Relaxed surfaces of GeCu3 (Pm-3m)

Miller indices refer to the conventional cell with roughly a = 3.7 Å. A slab's termination, or an adsorbate's site, needn't be the most stable one. Unless it was free, the lattice is the bulk crystal's, which may come from another functional.

A (111) slab (15 Cu and 5 Ge atoms), relaxed in r2SCAN:
20
Lattice="5.194 0 0 2.597 4.4981 0 0 0 22.6218" pbc="T T F"
Ge 0 0 6.933
Cu 2.597 0.023 7.107
Cu 1.318 2.238 7.107
Cu 3.876 2.238 7.107
Ge 5.194 2.999 9.123
Cu 1.283 0.741 9.211
Cu 3.911 0.741 9.211
Cu 2.597 3.017 9.211
Ge 2.597 1.499 11.311
Cu 5.194 1.499 11.311
Cu 3.896 3.748 11.311
Cu 6.493 3.748 11.311
Cu 3.911 2.258 13.41
Cu 6.477 2.258 13.41
Cu 5.194 4.48 13.41
Ge 0 0 13.499
Cu 1.318 0.761 15.515
Cu 3.876 0.761 15.515
Cu 2.597 2.976 15.515
Ge 5.194 2.999 15.689

A (111) slab with F added as an adsorbate (45 Cu, 1 F and 15 Ge atoms), relaxed in r2SCAN with the first 36 atoms held:
61
Lattice="7.791 4.4981 0 0 8.9963 0 0 0 22.6218" pbc="T T F"
Ge 0 0 5.683
Ge 2.597 4.498 5.683
Ge 5.194 8.996 5.683
Cu 1.318 2.238 5.857
Cu 3.876 2.238 5.857
Cu 0 4.521 5.857
Cu 5.194 4.521 5.857
Cu 1.279 6.736 5.857
Cu 3.915 6.736 5.857
Cu 6.473 6.736 5.857
Cu 2.597 9.019 5.857
Cu 6.512 11.234 5.857
Ge 0 2.999 7.873
Ge 5.194 2.999 7.873
Ge 2.597 7.497 7.873
Cu 1.283 0.741 7.961
Cu 2.597 3.017 7.961
Cu 1.314 5.239 7.961
Cu 3.88 5.239 7.961
Cu 6.508 5.239 7.961
Cu 0 7.515 7.961
Cu 5.194 7.515 7.961
Cu 3.911 9.737 7.961
Cu 6.477 9.737 7.961
Cu 0 1.499 10.061
Ge 2.597 1.499 10.061
Cu 1.299 3.748 10.061
Cu 3.896 3.748 10.061
Cu 6.493 3.748 10.061
Ge 0 5.998 10.061
Cu 2.597 5.998 10.061
Ge 5.194 5.998 10.061
Cu 1.299 8.247 10.061
Cu 3.896 8.247 10.061
Cu 6.493 8.247 10.061
Cu 5.194 10.496 10.061
Cu 5.22 4.488 12.129
Cu 1.321 6.73 12.129
Cu 3.873 6.73 12.129
Cu 6.489 6.775 12.129
Cu 7.765 8.986 12.129
Cu 6.496 11.273 12.129
Cu 1.274 2.263 12.193
Cu 3.92 2.263 12.193
Cu 2.597 8.967 12.193
Ge 0.029 0.017 12.265
Ge 2.597 4.465 12.265
Ge 5.165 9.013 12.265
Cu 1.247 0.72 14.298
Cu 2.597 3.058 14.298
Cu 1.237 5.219 14.256
Cu 3.957 5.219 14.256
Cu 6.486 5.315 14.256
Cu 0.055 7.458 14.256
Cu 5.139 7.458 14.256
Cu 3.947 9.716 14.298
Cu 6.499 9.814 14.256
Ge 5.33 3.077 14.412
Ge 2.597 7.34 14.412
Ge 7.655 7.575 14.412
F 2.597 1.499 15.638

A (111) slab with F added as an adsorbate (45 Cu, 1 F and 15 Ge atoms), relaxed in r2SCAN with the first 36 atoms held:
61
Lattice="7.791 4.4981 0 0 8.9963 0 0 0 22.6218" pbc="T T F"
Ge 0 0 5.683
Ge 2.597 4.498 5.683
Ge 5.194 8.996 5.683
Cu 1.318 2.238 5.857
Cu 3.876 2.238 5.857
Cu 0 4.521 5.857
Cu 5.194 4.521 5.857
Cu 1.279 6.736 5.857
Cu 3.915 6.736 5.857
Cu 6.473 6.736 5.857
Cu 2.597 9.019 5.857
Cu 6.512 11.234 5.857
Ge 0 2.999 7.873
Ge 5.194 2.999 7.873
Ge 2.597 7.497 7.873
Cu 1.283 0.741 7.961
Cu 2.597 3.017 7.961
Cu 1.314 5.239 7.961
Cu 3.88 5.239 7.961
Cu 6.508 5.239 7.961
Cu 0 7.515 7.961
Cu 5.194 7.515 7.961
Cu 3.911 9.737 7.961
Cu 6.477 9.737 7.961
Cu 0 1.499 10.061
Ge 2.597 1.499 10.061
Cu 1.299 3.748 10.061
Cu 3.896 3.748 10.061
Cu 6.493 3.748 10.061
Ge 0 5.998 10.061
Cu 2.597 5.998 10.061
Ge 5.194 5.998 10.061
Cu 1.299 8.247 10.061
Cu 3.896 8.247 10.061
Cu 6.493 8.247 10.061
Cu 5.194 10.496 10.061
Cu 3.903 2.254 12.141
Cu 0 4.489 12.141
Cu 3.888 6.752 12.141
Ge 0 0 12.192
Cu 1.271 2.249 12.174
Ge 2.597 4.498 12.222
Cu 5.208 4.474 12.174
Cu 6.52 6.747 12.174
Cu 1.312 6.772 12.174
Cu 2.583 8.972 12.174
Ge 5.194 8.996 12.222
Cu 6.479 11.27 12.174
Cu 1.385 0.799 14.278
Cu 2.573 2.989 14.251
Cu 3.916 5.232 14.251
Cu 1.302 5.273 14.251
Cu 6.406 5.298 14.278
Cu 0 7.397 14.278
Cu 5.218 7.487 14.251
Cu 3.875 9.73 14.251
Cu 6.489 9.771 14.251
Ge 5.096 2.942 14.419
Ge 0 3.112 14.419
Ge 2.695 7.44 14.419
F 0 0 15.596
